Relaxed structures: Fe(110) on GeO2(101) (rutile structure)

The metal film is strained to fit the substrate, and the learned potential PET-MAD placed it. DFT then relaxed the substrate's upper half and the film's two nearest planes, with the rest of the film rigid.

The interface (48 Fe, 24 Ge and 48 O atoms), relaxed in r2SCAN+rVV10:
120
Lattice="-5.2505 0 0 0 -13.1929 0 0 0 27.2689" pbc="T T F"
O -4.482 -10.248 5.5
O -1.857 -9.539 5.5
O -4.482 -5.85 5.5
O -1.857 -5.141 5.5
O -4.482 -1.453 5.5
O -1.857 -0.744 5.5
Ge -0.709 -10.654 6.359
Ge -3.334 -9.133 6.359
Ge -0.709 -6.256 6.359
Ge -3.334 -4.736 6.359
Ge -0.709 -1.858 6.359
Ge -3.334 -0.338 6.359
O -4.609 -12.402 7.022
O -1.984 -11.783 7.022
O -4.609 -8.004 7.022
O -1.984 -7.385 7.022
O -4.609 -3.606 7.022
O -1.984 -2.987 7.022
O -0.589 -10.092 8.082
O -3.214 -9.696 8.081
O -0.589 -5.695 8.082
O -3.214 -5.298 8.081
O -0.589 -1.297 8.082
O -3.214 -0.901 8.081
Ge -4.697 -13.136 8.756
Ge -2.072 -11.051 8.756
Ge -4.697 -8.738 8.756
Ge -2.072 -6.653 8.756
Ge -4.697 -4.34 8.756
Ge -2.072 -2.256 8.756
O -0.951 -12.339 9.501
O -3.576 -11.848 9.501
O -0.951 -7.941 9.501
O -3.576 -7.451 9.501
O -0.951 -3.543 9.501
O -3.576 -3.053 9.501
O -2.153 -10.16 10.441
O -4.769 -9.644 10.44
O -2.14 -5.754 10.418
O -4.757 -5.241 10.431
O -2.141 -1.354 10.423
O -4.77 -0.837 10.435
Ge -1.002 -4.354 11.126
Ge -1.014 -13.184 11.184
Ge -3.66 -11.012 11.192
Ge -1.036 -8.842 11.178
Ge -3.615 -6.622 11.17
Ge -3.658 -2.165 11.177
O -2.506 -12.342 11.93
O -5.147 -7.487 11.918
O -2.547 -3.534 11.874
O -5.119 -11.871 11.977
O -2.47 -7.931 11.995
O -5.13 -3.053 11.968
O -1.127 -5.207 12.701
O -3.673 -10.154 12.846
O -3.742 -5.804 12.831
O -1.11 -0.919 12.797
O -1.034 -9.68 12.86
O -3.68 -1.362 12.854
Ge -0.157 -6.49 13.446
Ge -2.697 -4.433 13.476
Ge -2.572 -0.057 13.596
Ge -5.173 -10.954 13.724
Ge -2.545 -8.986 13.703
Ge -5.247 -2.1 13.674
O -1.336 -12.059 14.388
O -3.966 -12.405 14.469
O -4.154 -4.042 14.49
O -1.652 -3.363 14.492
O -4.67 -7.482 14.723
O -1.655 -6.166 14.74
Fe -5.086 -9.038 16.02
Fe -3.213 -6.812 16.04
Fe -0.71 -0.221 15.987
Fe -4.079 -11.128 16.087
Fe -1.501 -11.131 16.13
Fe -1.459 -4.593 16.135
Fe -4.898 -2.348 16.098
Fe -2.329 -2.336 16.08
Fe -2.419 -9.038 16.204
Fe -3.325 -0.233 16.159
Fe -0.625 -6.825 16.29
Fe -4.114 -4.601 16.283
Fe -5.043 -12.27 18.091
Fe -2.403 -12.265 18.125
Fe -0.648 -10.064 18.144
Fe -4.167 -7.882 18.108
Fe -2.402 -5.681 18.139
Fe -0.633 -3.459 18.131
Fe -1.519 -1.256 18.12
Fe -3.3 -10.077 18.163
Fe -1.559 -7.889 18.189
Fe -5.021 -5.672 18.218
Fe -3.239 -3.453 18.16
Fe -4.157 -1.271 18.156
Fe -4.169 -11.153 20.161
Fe -1.543 -11.153 20.161
Fe -5.044 -8.955 20.161
Fe -2.419 -8.955 20.161
Fe -3.294 -6.756 20.161
Fe -0.668 -6.756 20.161
Fe -4.169 -4.557 20.161
Fe -1.543 -4.557 20.161
Fe -5.044 -2.358 20.161
Fe -2.419 -2.358 20.161
Fe -3.294 -0.159 20.161
Fe -0.668 -0.159 20.161
Fe -5.044 -12.253 22.179
Fe -2.419 -12.253 22.179
Fe -3.294 -10.054 22.179
Fe -0.668 -10.054 22.179
Fe -4.169 -7.855 22.179
Fe -1.543 -7.855 22.179
Fe -5.044 -5.656 22.179
Fe -2.419 -5.656 22.179
Fe -3.294 -3.458 22.179
Fe -0.668 -3.458 22.179
Fe -4.169 -1.259 22.179
Fe -1.543 -1.259 22.179

The substrate's slab alone (24 Ge and 48 O atoms), relaxed in r2SCAN+rVV10:
72
Lattice="-5.2505 0 0 0 -13.1929 0 0 0 27.2689" pbc="T T F"
O -4.482 -10.248 5.5
O -1.857 -9.539 5.5
O -4.482 -5.85 5.5
O -1.857 -5.141 5.5
O -4.482 -1.453 5.5
O -1.857 -0.744 5.5
Ge -0.709 -10.654 6.359
Ge -3.334 -9.133 6.359
Ge -0.709 -6.256 6.359
Ge -3.334 -4.736 6.359
Ge -0.709 -1.858 6.359
Ge -3.334 -0.338 6.359
O -4.609 -12.402 7.022
O -1.984 -11.783 7.022
O -4.609 -8.004 7.022
O -1.984 -7.385 7.022
O -4.609 -3.606 7.022
O -1.984 -2.987 7.022
O -0.589 -10.092 8.082
O -3.214 -9.696 8.081
O -0.589 -5.695 8.082
O -3.214 -5.298 8.081
O -0.589 -1.297 8.082
O -3.214 -0.901 8.081
Ge -4.697 -13.136 8.756
Ge -2.072 -11.051 8.756
Ge -4.697 -8.738 8.756
Ge -2.072 -6.653 8.756
Ge -4.697 -4.34 8.756
Ge -2.072 -2.256 8.756
O -0.951 -12.339 9.501
O -3.576 -11.848 9.501
O -0.951 -7.941 9.501
O -3.576 -7.451 9.501
O -0.951 -3.543 9.501
O -3.576 -3.053 9.501
O -2.149 -10.134 10.425
O -4.774 -9.657 10.424
O -2.151 -5.738 10.43
O -4.777 -5.259 10.429
O -2.151 -1.337 10.427
O -4.776 -0.858 10.429
Ge -3.649 -10.937 11.173
Ge -1.023 -8.855 11.172
Ge -3.65 -6.542 11.18
Ge -1.025 -4.456 11.178
Ge -3.65 -2.14 11.176
Ge -1.025 -0.055 11.179
O -2.509 -12.288 11.849
O -5.133 -11.888 11.85
O -2.505 -7.904 11.853
O -5.132 -7.507 11.85
O -2.507 -3.493 11.852
O -5.132 -3.099 11.853
O -3.729 -10.194 12.905
O -1.101 -9.602 12.906
O -3.744 -5.816 12.912
O -1.117 -5.188 12.911
O -3.738 -1.403 12.91
O -1.117 -0.786 12.91
Ge -2.403 -12.851 13.57
Ge -5.034 -11.307 13.565
Ge -2.4 -8.485 13.567
Ge -5.018 -6.95 13.573
Ge -2.388 -4.055 13.573
Ge -5.015 -2.532 13.572
O -3.885 -12.43 14.417
O -1.256 -11.736 14.427
O -3.871 -8.061 14.432
O -1.25 -7.363 14.42
O -3.867 -3.649 14.427
O -1.241 -2.941 14.431

The substrate's slab alone (24 Ge and 48 O atoms), relaxed in r2SCAN+rVV10:
72
Lattice="-5.2505 0 0 0 -13.1929 0 0 0 27.2689" pbc="T T F"
O -4.482 -10.248 5.5
O -1.857 -9.539 5.5
O -4.482 -5.85 5.5
O -1.857 -5.141 5.5
O -4.482 -1.453 5.5
O -1.857 -0.744 5.5
Ge -0.709 -10.654 6.359
Ge -3.334 -9.133 6.359
Ge -0.709 -6.256 6.359
Ge -3.334 -4.736 6.359
Ge -0.709 -1.858 6.359
Ge -3.334 -0.338 6.359
O -4.609 -12.402 7.022
O -1.984 -11.783 7.022
O -4.609 -8.004 7.022
O -1.984 -7.385 7.022
O -4.609 -3.606 7.022
O -1.984 -2.987 7.022
O -0.589 -10.092 8.082
O -3.214 -9.696 8.081
O -0.589 -5.695 8.082
O -3.214 -5.298 8.081
O -0.589 -1.297 8.082
O -3.214 -0.901 8.081
Ge -4.697 -13.136 8.756
Ge -2.072 -11.051 8.756
Ge -4.697 -8.738 8.756
Ge -2.072 -6.653 8.756
Ge -4.697 -4.34 8.756
Ge -2.072 -2.256 8.756
O -0.951 -12.339 9.501
O -3.576 -11.848 9.501
O -0.951 -7.941 9.501
O -3.576 -7.451 9.501
O -0.951 -3.543 9.501
O -3.576 -3.053 9.501
O -2.145 -10.14 10.435
O -4.77 -9.65 10.435
O -2.145 -5.742 10.435
O -4.77 -5.252 10.435
O -2.145 -1.344 10.435
O -4.77 -0.854 10.435
Ge -3.648 -10.936 11.18
Ge -1.023 -8.853 11.18
Ge -3.648 -6.539 11.18
Ge -1.023 -4.455 11.18
Ge -3.648 -2.141 11.18
Ge -1.023 -0.058 11.18
O -2.502 -12.288 11.856
O -5.127 -11.899 11.856
O -2.502 -7.89 11.856
O -5.127 -7.502 11.856
O -2.502 -3.493 11.856
O -5.127 -3.104 11.856
O -3.733 -10.209 12.914
O -1.108 -9.58 12.914
O -3.733 -5.811 12.914
O -1.108 -5.182 12.914
O -3.733 -1.414 12.914
O -1.108 -0.784 12.914
Ge -2.361 -12.839 13.579
Ge -4.986 -11.348 13.579
Ge -2.361 -8.441 13.579
Ge -4.986 -6.951 13.579
Ge -2.361 -4.043 13.579
Ge -4.986 -2.553 13.579
O -3.837 -12.452 14.44
O -1.212 -11.735 14.44
O -3.837 -8.054 14.44
O -1.212 -7.337 14.44
O -3.837 -3.656 14.44
O -1.212 -2.939 14.44

The strained film alone (48 Fe atoms), relaxed in r2SCAN+rVV10:
48
Lattice="-5.2505 0 0 0 -13.1929 0 0 0 27.2689" pbc="T T F"
Fe -3.185 -12.929 16.694
Fe -0.56 -12.929 16.694
Fe -4.06 -10.731 16.694
Fe -1.435 -10.731 16.694
Fe -4.935 -8.532 16.694
Fe -2.31 -8.532 16.694
Fe -3.185 -6.333 16.694
Fe -0.56 -6.333 16.694
Fe -4.06 -4.134 16.694
Fe -1.435 -4.134 16.694
Fe -4.935 -1.935 16.694
Fe -2.31 -1.935 16.694
Fe -4.926 -11.829 18.691
Fe -2.301 -11.829 18.691
Fe -3.176 -9.63 18.691
Fe -0.551 -9.63 18.691
Fe -4.051 -7.432 18.691
Fe -1.426 -7.432 18.691
Fe -4.926 -5.233 18.691
Fe -2.301 -5.233 18.691
Fe -3.176 -3.034 18.691
Fe -0.551 -3.034 18.691
Fe -4.051 -0.835 18.691
Fe -1.426 -0.835 18.691
Fe -3.185 -12.922 20.717
Fe -0.56 -12.922 20.717
Fe -4.06 -10.724 20.717
Fe -1.435 -10.724 20.717
Fe -4.935 -8.525 20.717
Fe -2.31 -8.525 20.717
Fe -3.185 -6.326 20.717
Fe -0.56 -6.326 20.717
Fe -4.06 -4.127 20.717
Fe -1.435 -4.127 20.717
Fe -4.935 -1.928 20.717
Fe -2.31 -1.928 20.717
Fe -4.935 -11.823 22.736
Fe -2.31 -11.823 22.736
Fe -3.185 -9.624 22.736
Fe -0.56 -9.624 22.736
Fe -4.06 -7.425 22.736
Fe -1.435 -7.425 22.736
Fe -4.935 -5.227 22.736
Fe -2.31 -5.227 22.736
Fe -3.185 -3.028 22.736
Fe -0.56 -3.028 22.736
Fe -4.06 -0.829 22.736
Fe -1.435 -0.829 22.736
